Relaxed structures: P-4m2 AlInP2(100) [zincblende (110)] on C2/c V2Se9(110)

6 cells of AlInP2(100) on 2 of V2Se9(110), with [001] along [1-12]; the film is strained by −0.4% and −1.9% in the plane and +1.1% along its normal. The learned potential PET-MAD placed the film on the substrate, for up to three pairs of terminations. DFT then relaxed up to 6 Å on each side of the interface, with the rest of the substrate held and the rest of the film rigid, and the same atoms of each slab alone.

The interface (30 Al, 30 In, 60 P, 108 Se and 24 V atoms), relaxed in r2SCAN+rVV10:
252
Lattice="7.5949 8.178 0 -8.7046 8.178 0 0 0 57.6" pbc="T T F"
Se -3.139 5.797 7.039
Se 5.01 5.797 7.039
Se -5.596 11.335 7.881
Se 2.554 11.335 7.881
Se -1.121 5.812 8.145
Se -1.676 13.99 8.145
V -2.721 4.095 8.703
V -3.276 12.273 8.703
Se -3.16 9.854 9.035
Se 4.99 9.854 9.035
Se 1.713 4.207 9.455
Se 1.159 12.385 9.455
Se -5.512 7.87 9.619
Se 2.638 7.87 9.619
Se -7.526 8.987 9.591
Se 0.623 8.987 9.591
Se -0.784 3.017 9.847
Se -1.339 11.195 9.847
V -5.54 10.364 10.224
V 2.61 10.364 10.224
Se -3.737 4.621 10.658
Se -4.292 12.799 10.658
Se 0.354 6.111 11.716
Se -2.001 7.09 11.726
Se 6.149 7.09 11.726
Se -0.201 14.289 11.716
V -6.565 8.382 11.834
V 1.585 8.382 11.834
Se -4.455 9.686 12.374
Se 3.694 9.686 12.374
Se 2.251 2.63 12.527
Se 1.696 10.808 12.527
Se -0.31 0.729 12.678
Se -5.359 6.322 12.684
Se 2.791 6.322 12.684
Se -0.865 8.907 12.678
Se -1.84 4.296 13.849
Se -2.394 12.474 13.849
V -0.838 6.608 13.952
V -1.393 14.786 13.952
Se -6.539 7.539 14.317
Se 1.61 7.539 14.317
Se 0.135 4.526 15
Se -0.419 12.704 15
Se -2.91 7.455 15.096
Se 5.24 7.455 15.096
Se -4.385 4.442 15.779
Se 3.765 4.442 15.779
V -1.936 5.373 16.144
V -2.491 13.551 16.144
Se -0.934 7.684 16.247
Se -1.489 15.862 16.247
Se -1.91 3.074 17.417
Se -5.565 5.659 17.411
Se 2.585 5.659 17.411
Se -2.465 11.252 17.417
Se 1.72 2.322 17.639
Se -5.009 9.326 17.618
Se 3.14 9.326 17.618
Se 1.165 10.5 17.639
Se -0.729 4.897 18.324
V -4.913 11.777 18.269
V 3.237 11.777 18.269
Se -1.284 13.075 18.324
Se -3.147 5.891 18.379
Se 5.003 5.891 18.379
Se -7.222 7.548 19.763
Se 0.928 7.548 19.763
Se -1.49 8.542 19.819
Se 6.659 8.542 19.819
V -6.011 9.84 19.874
V 2.139 9.84 19.874
Se 2.79 4.113 20.524
Se -3.939 11.117 20.504
Se 4.21 11.117 20.504
Se 2.235 12.291 20.524
Se 0.245 2.187 20.725
Se -4.804 7.78 20.731
Se 3.346 7.78 20.731
Se -0.31 10.365 20.725
Se -1.285 5.755 21.896
Se -1.84 13.933 21.896
V -8.433 8.066 21.999
V -0.283 8.066 21.999
Se -5.985 8.997 22.364
Se 2.165 8.997 22.364
Se 0.69 5.984 23.047
Se 0.136 14.162 23.047
Se -2.355 8.914 23.143
Se 5.795 8.914 23.143
Se -3.83 5.9 23.826
Se 4.32 5.9 23.826
V -1.381 6.832 24.191
V -1.936 15.01 24.191
Se 0.175 0.965 24.294
Se -0.38 9.143 24.294
Se -5.022 7.188 25.383
Se 3.168 7.178 25.44
Se -1.932 12.703 25.433
Se -1.396 4.545 25.535
Se 3.671 10.849 25.709
Se -4.681 10.876 25.662
Se 1.672 11.991 25.663
Se 2.104 3.933 25.962
V -3.868 5.134 26.287
V 4.333 5.107 26.32
Se -0.202 6.377 26.406
Se -2.627 7.387 26.353
Se 5.567 7.383 26.413
Se -0.746 14.506 26.391
Se -6.781 8.794 27.81
Se 1.576 9.039 27.831
Se -0.82 9.759 27.781
V 2.641 11.432 27.915
V -5.343 11.359 28.021
Se -4.995 5.736 28.435
Se -3.794 9.401 28.441
Se -3.285 12.629 28.476
Se -2.978 4.667 28.57
Se 3.502 5.688 28.621
Se 0.032 11.727 28.77
Se 4.102 9.461 28.931
Se -0.747 2.55 29.087
Se 1.219 3.81 29.55
V 1.153 1.315 29.83
V 0.249 9.401 30.028
Se 6.887 7.775 30.191
Se -1.539 7.873 30.318
Se -5.003 10.107 30.325
Se 2.685 10.711 30.344
Se 0.073 14.543 30.567
Se 1.405 7.396 30.934
P -1.351 4.118 31.997
P -4.239 6.661 32.006
P -3.145 13.255 31.984
P -0.029 10.767 32.096
Al -1.885 6.414 32.309
Al 5.361 7.359 32.31
P -7.117 9.504 32.261
Al -0.839 13.088 32.334
Al 0.863 3.597 32.414
P 3.022 8.075 32.366
Al -4.805 8.853 32.522
Al 2.204 10.274 32.718
In -2.028 3.011 34.151
P 2.082 4.489 34.236
In -5.018 5.732 34.192
In -1.194 9.725 34.169
In -4.091 12.461 34.152
In 1.702 6.96 34.297
P -0.804 7.259 34.261
In -8.008 8.287 34.316
P 5.817 8.63 34.269
P -3.709 9.965 34.284
P 0.056 13.992 34.338
P 3.077 11.439 34.475
Al 1.238 3.587 36.293
P -1.079 4.018 36.286
Al -1.658 6.331 36.289
P -3.992 6.741 36.288
Al 5.016 7.678 36.305
P 2.692 8.119 36.312
Al -4.548 9.034 36.308
P -6.89 9.456 36.271
P -0.228 10.823 36.26
Al -0.813 13.118 36.335
P -3.145 13.548 36.262
Al 2.101 10.413 36.352
In -2.116 2.914 38.321
P 2.079 4.517 38.321
In -5.018 5.64 38.321
In 1.681 7.003 38.321
P -0.822 7.243 38.321
In -7.919 8.366 38.321
P 5.877 8.606 38.321
In -1.22 9.729 38.321
P -3.724 9.969 38.321
P 2.975 11.332 38.321
In -4.122 12.455 38.321
P 0.074 14.058 38.321
Al 1.234 3.591 40.344
P -1.088 4.019 40.343
Al -1.667 6.317 40.344
P -3.989 6.745 40.343
Al 5.032 7.68 40.344
P 2.71 8.108 40.343
Al -4.569 9.043 40.344
P -6.891 9.471 40.343
Al 2.13 10.406 40.344
P -0.192 10.834 40.343
Al -0.771 13.132 40.344
P -3.093 13.56 40.343
In -2.116 2.914 42.365
P 2.079 4.517 42.365
In -5.018 5.64 42.365
In 1.681 7.003 42.365
P -0.822 7.243 42.365
In -7.919 8.366 42.365
P 5.877 8.606 42.365
In -1.22 9.729 42.365
P -3.724 9.969 42.365
P 2.975 11.332 42.365
In -4.122 12.455 42.365
P 0.074 14.058 42.365
Al 1.234 3.591 44.387
P -1.088 4.019 44.386
Al -1.667 6.317 44.387
P -3.989 6.745 44.386
Al 5.032 7.68 44.387
P 2.71 8.108 44.386
Al -4.569 9.043 44.387
P -6.891 9.471 44.386
Al 2.13 10.406 44.387
P -0.192 10.834 44.386
Al -0.771 13.132 44.387
P -3.093 13.56 44.386
In -2.122 2.892 46.373
P 2.066 4.486 46.423
In -5.024 5.618 46.373
In 1.675 6.981 46.373
P -0.836 7.212 46.423
In -7.926 8.344 46.373
P 5.863 8.575 46.423
In -1.227 9.707 46.373
P -3.737 9.938 46.423
P 2.962 11.301 46.423
In -4.128 12.433 46.373
P 0.06 14.027 46.423
P -1.103 3.998 48.427
P -4.004 6.724 48.427
P 2.695 8.087 48.427
P -6.906 9.45 48.427
P -0.207 10.813 48.427
P -3.108 13.539 48.427
Al 1.223 3.571 48.486
Al -1.679 6.297 48.486
Al 5.02 7.66 48.486
Al -4.58 9.023 48.486
Al 2.119 10.386 48.486
Al -0.783 13.112 48.486
In -2.396 2.599 50.025
In -5.297 5.325 50.025
In 1.402 6.688 50.025
In -8.199 8.051 50.025
In -1.5 9.414 50.025
In -4.401 12.14 50.025
P 1.94 4.352 50.604
P -0.961 7.078 50.604
P 5.738 8.441 50.604
P -3.863 9.804 50.604
P 2.836 11.167 50.604
P -0.065 13.893 50.604

The strained slab of P-4m2 AlInP2(100) [zincblende (110)] alone (30 Al, 30 In and 60 P atoms), relaxed in r2SCAN+rVV10:
120
Lattice="7.5949 8.178 0 -8.7046 8.178 0 0 0 32" pbc="T T F"
P -1.18 3.957 6.7
P -4.083 6.684 6.699
P 2.616 8.047 6.7
P -6.983 9.409 6.7
P -0.284 10.771 6.699
P -3.186 13.498 6.699
Al 0.969 3.341 7.381
Al -1.934 6.066 7.383
Al 4.765 7.43 7.382
Al -4.835 8.794 7.381
Al 1.865 10.157 7.38
Al -1.037 12.881 7.382
In -2.108 2.947 8.86
In -5.01 5.673 8.86
In 1.69 7.036 8.86
In -7.911 8.399 8.86
In -1.212 9.762 8.86
In -4.114 12.488 8.86
P 2.089 4.551 9.034
P -0.812 7.277 9.035
P 5.886 8.64 9.035
P -3.714 10.003 9.034
P 2.985 11.366 9.034
P 0.083 14.092 9.035
Al 1.209 3.602 11.027
P -1.121 4.025 10.968
Al -1.693 6.328 11.027
P -4.023 6.751 10.968
Al 5.006 7.691 11.027
P 2.676 8.114 10.968
Al -4.594 9.055 11.027
P -6.924 9.477 10.968
Al 2.105 10.417 11.027
P -0.225 10.84 10.968
Al -0.797 13.143 11.027
P -3.127 13.566 10.968
In -2.125 2.935 13.018
P 2.07 4.538 13.018
In -5.027 5.661 13.018
In 1.672 7.024 13.018
P -0.831 7.264 13.018
In -7.928 8.387 13.018
P 5.868 8.627 13.018
In -1.229 9.75 13.018
P -3.733 9.99 13.018
P 2.966 11.353 13.018
In -4.131 12.476 13.018
P 0.065 14.079 13.018
Al 1.225 3.612 15.04
P -1.097 4.04 15.04
Al -1.676 6.338 15.04
P -3.998 6.766 15.04
Al 5.023 7.701 15.04
P 2.701 8.129 15.04
Al -4.578 9.064 15.04
P -6.9 9.492 15.04
Al 2.121 10.427 15.04
P -0.201 10.855 15.04
Al -0.78 13.153 15.04
P -3.102 13.581 15.04
In -2.125 2.935 17.061
P 2.07 4.538 17.061
In -5.027 5.661 17.061
In 1.672 7.024 17.061
P -0.831 7.264 17.061
In -7.928 8.387 17.061
P 5.868 8.627 17.061
In -1.229 9.75 17.061
P -3.733 9.99 17.061
P 2.966 11.353 17.061
In -4.131 12.476 17.061
P 0.065 14.079 17.061
Al 1.225 3.612 19.084
P -1.097 4.04 19.083
Al -1.676 6.338 19.084
P -3.998 6.766 19.083
Al 5.023 7.701 19.084
P 2.701 8.129 19.083
Al -4.578 9.064 19.084
P -6.9 9.492 19.083
Al 2.121 10.427 19.084
P -0.201 10.855 19.083
Al -0.78 13.153 19.084
P -3.102 13.581 19.083
In -2.131 2.913 21.07
P 2.057 4.507 21.119
In -5.033 5.639 21.07
In 1.666 7.002 21.07
P -0.845 7.233 21.119
In -7.935 8.365 21.07
P 5.854 8.596 21.119
In -1.236 9.728 21.07
P -3.746 9.959 21.119
P 2.953 11.322 21.119
In -4.137 12.454 21.07
P 0.051 14.048 21.119
P -1.112 4.02 23.123
P -4.013 6.746 23.123
P 2.686 8.109 23.123
P -6.915 9.472 23.123
P -0.216 10.835 23.123
P -3.117 13.561 23.123
Al 1.214 3.592 23.182
Al -1.688 6.318 23.182
Al 5.011 7.681 23.182
Al -4.589 9.044 23.182
Al 2.11 10.407 23.182
Al -0.792 13.133 23.182
In -2.405 2.62 24.721
In -5.306 5.346 24.721
In 1.393 6.709 24.721
In -8.208 8.072 24.721
In -1.509 9.435 24.721
In -4.41 12.161 24.721
P 1.931 4.373 25.301
P -0.97 7.099 25.301
P 5.729 8.462 25.301
P -3.872 9.825 25.301
P 2.827 11.188 25.301
P -0.074 13.914 25.301

The interface (30 Al, 30 In, 60 P, 108 Se and 24 V atoms), relaxed in r2SCAN+rVV10:
252
Lattice="7.5949 8.178 0 -8.7046 8.178 0 0 0 57.6" pbc="T T F"
Se -3.139 5.797 6.996
Se 5.01 5.797 6.996
Se -5.596 11.335 7.838
Se 2.554 11.335 7.838
Se -1.121 5.812 8.102
Se -1.676 13.99 8.102
V -2.721 4.095 8.66
V -3.276 12.273 8.66
Se -3.16 9.854 8.992
Se 4.99 9.854 8.992
Se 1.713 4.207 9.412
Se 1.159 12.385 9.412
Se -7.526 8.987 9.548
Se 0.623 8.987 9.548
Se -5.512 7.87 9.576
Se 2.638 7.87 9.576
Se -0.784 3.017 9.804
Se -1.339 11.195 9.804
V -5.54 10.364 10.181
V 2.61 10.364 10.181
Se -3.737 4.621 10.615
Se -4.292 12.799 10.615
Se 0.354 6.111 11.673
Se -2.001 7.09 11.682
Se 6.149 7.09 11.682
Se -0.201 14.289 11.673
V -6.565 8.382 11.791
V 1.585 8.382 11.791
Se -4.455 9.686 12.331
Se 3.694 9.686 12.331
Se 2.251 2.63 12.485
Se 1.696 10.808 12.485
Se -0.31 0.729 12.635
Se -5.359 6.322 12.642
Se 2.791 6.322 12.642
Se -0.865 8.907 12.635
Se -1.84 4.296 13.806
Se -2.394 12.474 13.806
V -0.838 6.608 13.909
V -1.393 14.786 13.909
Se -6.539 7.539 14.274
Se 1.61 7.539 14.274
Se 0.135 4.526 14.957
Se -0.419 12.704 14.957
Se -2.91 7.455 15.053
Se 5.24 7.455 15.053
Se -4.385 4.442 15.736
Se 3.765 4.442 15.736
V -1.936 5.373 16.101
V -2.491 13.551 16.101
Se -0.934 7.684 16.204
Se -1.489 15.862 16.204
Se -1.91 3.074 17.374
Se -5.565 5.659 17.368
Se 2.585 5.659 17.368
Se -2.465 11.252 17.374
Se 1.72 2.322 17.596
Se -5.009 9.326 17.575
Se 3.14 9.326 17.575
Se 1.165 10.5 17.596
V -4.913 11.777 18.226
V 3.237 11.777 18.226
Se -0.729 4.897 18.281
Se -3.147 5.891 18.336
Se 5.003 5.891 18.336
Se -1.284 13.075 18.281
Se -7.222 7.548 19.72
Se 0.928 7.548 19.72
Se -1.49 8.542 19.776
Se 6.659 8.542 19.776
V -6.011 9.84 19.831
V 2.139 9.84 19.831
Se 2.79 4.113 20.481
Se -3.939 11.117 20.461
Se 4.21 11.117 20.461
Se 2.235 12.291 20.481
Se 0.245 2.187 20.682
Se -4.804 7.78 20.688
Se 3.346 7.78 20.688
Se -0.31 10.365 20.682
Se -1.285 5.755 21.852
Se -1.84 13.933 21.852
V -8.433 8.066 21.956
V -0.283 8.066 21.956
Se -5.985 8.997 22.321
Se 2.165 8.997 22.321
Se 0.69 5.984 23.004
Se 0.136 14.162 23.004
Se -2.355 8.914 23.1
Se 5.795 8.914 23.1
Se -3.83 5.9 23.783
Se 4.32 5.9 23.783
V -1.381 6.832 24.148
V -1.936 15.01 24.148
Se 0.175 0.965 24.251
Se -0.38 9.143 24.251
Se -1.328 4.562 25.438
Se -5.008 7.077 25.436
Se 3.138 7.157 25.371
Se -1.936 12.7 25.402
Se -4.533 10.824 25.521
Se 2.197 3.823 25.555
Se 1.769 11.905 25.882
Se 3.734 10.73 25.968
V 4.299 5.075 26.218
V -3.745 5.064 26.338
Se -0.17 6.396 26.349
Se -0.765 14.519 26.321
Se 5.556 7.342 26.362
Se -2.582 7.376 26.362
Se -6.711 8.97 27.657
Se -0.519 1.774 27.809
V -5.538 11.335 27.762
Se -1.226 10.657 28.204
V 2.698 11.485 28.195
Se 3.192 5.597 28.392
Se 1.515 9.236 28.402
Se -4.286 9.228 28.54
Se -3.503 12.606 28.491
Se -2.693 4.423 28.55
Se -4.548 5.77 28.568
Se 0.685 3.545 28.743
Se 0.239 12.366 28.787
Se 3.783 9.149 29.07
V 0.77 1.168 29.875
Se 6.63 7.741 30.05
Se -1.281 8.114 30.063
Se -5.519 10.46 30.144
V 0.099 10.383 30.315
Se 0.696 6.895 30.791
Se 2.421 11.387 30.804
Se -6.561 7.19 30.889
In 3.715 8.728 31.886
P -1.427 11.648 31.948
P -2.542 4.883 32.029
P 3.936 6.195 32.046
P 1.138 8.828 32.012
In -2.267 14.168 32.03
P 0.502 2.293 32.082
In 0.781 12.877 32.109
In -2.703 7.342 32.231
In -0.097 4.756 32.396
P -5.178 7.88 32.539
In -5.823 10.291 32.798
P 4.801 9.96 33.956
P -0.979 15.367 34.05
Al -0.459 1.323 34.076
Al -3.263 4.139 34.106
Al -2.196 10.973 34.141
Al 3.433 5.632 34.237
P -1.828 8.639 34.216
P 1.078 5.875 34.322
Al 0.471 8.159 34.254
P 2.004 12.831 34.302
Al -6.223 6.905 34.437
P -4.505 11.554 34.384
P 0.416 2.274 36.148
In 3.908 8.972 36.144
P -2.48 5.019 36.209
In -2.828 7.519 36.243
P 1.384 9.15 36.217
In 0.948 11.625 36.247
P -1.529 11.898 36.235
In -1.929 14.399 36.193
In 0.015 4.767 36.297
P 4.279 6.488 36.276
P -5.316 7.883 36.34
In -5.76 10.348 36.259
Al -0.388 1.424 38.257
Al -3.29 4.15 38.257
Al 3.409 5.513 38.257
P 1.087 5.941 38.256
Al -6.192 6.876 38.257
Al 0.508 8.239 38.257
P -1.815 8.667 38.256
P 4.885 10.03 38.256
Al -2.394 10.965 38.257
P -4.716 11.393 38.256
P 1.983 12.756 38.256
P -0.919 15.482 38.256
P 0.457 2.35 40.278
In 0.059 4.836 40.278
P -2.445 5.076 40.278
P 4.254 6.439 40.278
In -2.843 7.562 40.278
P -5.347 7.802 40.278
In 3.856 8.925 40.278
P 1.352 9.165 40.278
In -5.745 10.288 40.278
In 0.954 11.651 40.278
P -1.549 11.891 40.278
In -1.947 14.377 40.278
Al -0.388 1.424 42.3
Al -3.29 4.15 42.3
Al 3.409 5.513 42.3
P 1.087 5.941 42.299
Al -6.192 6.876 42.3
Al 0.508 8.239 42.3
P -1.815 8.667 42.299
P 4.885 10.03 42.299
Al -2.394 10.965 42.3
P -4.716 11.393 42.299
P 1.983 12.756 42.299
P -0.919 15.482 42.299
P 0.457 2.35 44.321
In 0.059 4.836 44.321
P -2.445 5.076 44.321
P 4.254 6.439 44.321
In -2.843 7.562 44.321
P -5.347 7.802 44.321
In 3.856 8.925 44.321
P 1.352 9.165 44.321
In -5.745 10.288 44.321
In 0.954 11.651 44.321
P -1.549 11.891 44.321
In -1.947 14.377 44.321
Al -0.404 1.415 46.313
Al -3.305 4.141 46.313
Al 3.394 5.504 46.313
Al -6.207 6.867 46.313
Al 0.493 8.23 46.313
Al -2.409 10.956 46.313
P 1.064 5.926 46.372
P -1.838 8.652 46.372
P 4.861 10.015 46.372
P -4.74 11.378 46.372
P 1.959 12.741 46.372
P -0.942 15.467 46.372
P 0.477 2.363 48.307
P -2.425 5.089 48.307
P 4.274 6.452 48.307
P -5.326 7.815 48.307
P 1.373 9.178 48.307
P -1.529 11.904 48.307
In 0.077 4.848 48.481
In -2.825 7.574 48.481
In 3.874 8.937 48.481
In -5.726 10.3 48.481
In 0.973 11.663 48.481
In -1.929 14.389 48.481
Al -0.645 1.156 49.962
Al -3.547 3.882 49.962
Al 3.152 5.245 49.962
Al -6.448 6.608 49.962
Al 0.251 7.971 49.962
Al -2.651 10.697 49.962
P 1.004 5.863 50.643
P -1.897 8.589 50.643
P 4.802 9.952 50.643
P -4.799 11.315 50.643
P 1.9 12.678 50.643
P -1.001 15.404 50.643

The strained slab of P-4m2 AlInP2(100) [zincblende (110)] alone (30 Al, 30 In and 60 P atoms), relaxed in r2SCAN+rVV10:
120
Lattice="7.5949 8.178 0 -8.7046 8.178 0 0 0 32" pbc="T T F"
P 0.312 2.213 6.693
P -2.589 4.939 6.693
P 4.11 6.302 6.694
P -5.491 7.665 6.693
P 1.208 9.028 6.694
P -1.693 11.754 6.694
In -0.218 4.557 7.258
In -3.119 7.283 7.258
In 3.58 8.646 7.259
In -6.021 10.009 7.258
In 0.678 11.372 7.259
In -2.223 14.098 7.259
Al -0.398 1.445 8.813
Al -3.3 4.171 8.813
Al 3.399 5.534 8.813
Al -6.201 6.897 8.813
Al 0.498 8.26 8.813
Al -2.404 10.986 8.813
P 1.068 5.955 8.871
P -1.834 8.681 8.871
P 4.865 10.044 8.871
P -4.736 11.407 8.871
P 1.964 12.77 8.871
P -0.938 15.496 8.871
P 0.436 2.344 10.883
In 0.044 4.837 10.914
P -2.466 5.07 10.883
P 4.233 6.433 10.883
In -2.858 7.563 10.914
P -5.367 7.796 10.883
In 3.841 8.926 10.914
P 1.332 9.159 10.883
In -5.76 10.289 10.914
In 0.94 11.652 10.914
P -1.57 11.885 10.883
In -1.962 14.378 10.914
Al -0.399 1.442 12.916
Al -3.3 4.168 12.916
Al 3.399 5.531 12.916
P 1.077 5.959 12.915
Al -6.202 6.894 12.916
Al 0.497 8.257 12.916
P -1.825 8.685 12.915
P 4.874 10.048 12.915
Al -2.404 10.983 12.916
P -4.726 11.411 12.915
P 1.973 12.774 12.915
P -0.929 15.5 12.915
P 0.446 2.369 14.937
In 0.048 4.854 14.937
P -2.455 5.094 14.937
P 4.244 6.457 14.937
In -2.853 7.58 14.937
P -5.357 7.821 14.937
In 3.846 8.943 14.937
P 1.342 9.184 14.937
In -5.755 10.306 14.937
In 0.944 11.669 14.937
P -1.559 11.909 14.937
In -1.957 14.395 14.937
Al -0.399 1.442 16.959
Al -3.3 4.168 16.959
Al 3.399 5.531 16.959
P 1.077 5.959 16.959
Al -6.202 6.894 16.959
Al 0.497 8.257 16.959
P -1.825 8.685 16.959
P 4.874 10.048 16.959
Al -2.404 10.983 16.959
P -4.726 11.411 16.959
P 1.973 12.774 16.959
P -0.929 15.5 16.959
P 0.446 2.369 18.981
In 0.048 4.854 18.98
P -2.455 5.094 18.981
P 4.244 6.457 18.981
In -2.853 7.58 18.98
P -5.357 7.821 18.981
In 3.846 8.943 18.98
P 1.342 9.184 18.981
In -5.755 10.306 18.98
In 0.944 11.669 18.98
P -1.559 11.909 18.981
In -1.957 14.395 18.98
Al -0.414 1.433 20.972
Al -3.315 4.159 20.972
Al 3.384 5.522 20.972
P 1.053 5.944 21.031
Al -6.217 6.885 20.972
Al 0.482 8.248 20.972
P -1.848 8.67 21.031
P 4.851 10.033 21.031
Al -2.419 10.974 20.972
P -4.75 11.396 21.031
P 1.949 12.759 21.031
P -0.952 15.485 21.031
P 0.467 2.381 22.966
P -2.435 5.107 22.966
P 4.264 6.47 22.966
P -5.337 7.833 22.966
P 1.363 9.196 22.966
P -1.539 11.922 22.966
In 0.067 4.866 23.141
In -2.835 7.592 23.141
In 3.864 8.955 23.141
In -5.737 10.318 23.141
In 0.963 11.681 23.141
In -1.939 14.407 23.141
Al -0.655 1.175 24.621
Al -3.557 3.901 24.621
Al 3.142 5.263 24.621
Al -6.459 6.627 24.621
Al 0.24 7.989 24.621
Al -2.661 10.715 24.621
P 0.994 5.881 25.302
P -1.907 8.607 25.302
P 4.792 9.97 25.302
P -4.809 11.334 25.302
P 1.89 12.696 25.302
P -1.012 15.422 25.302
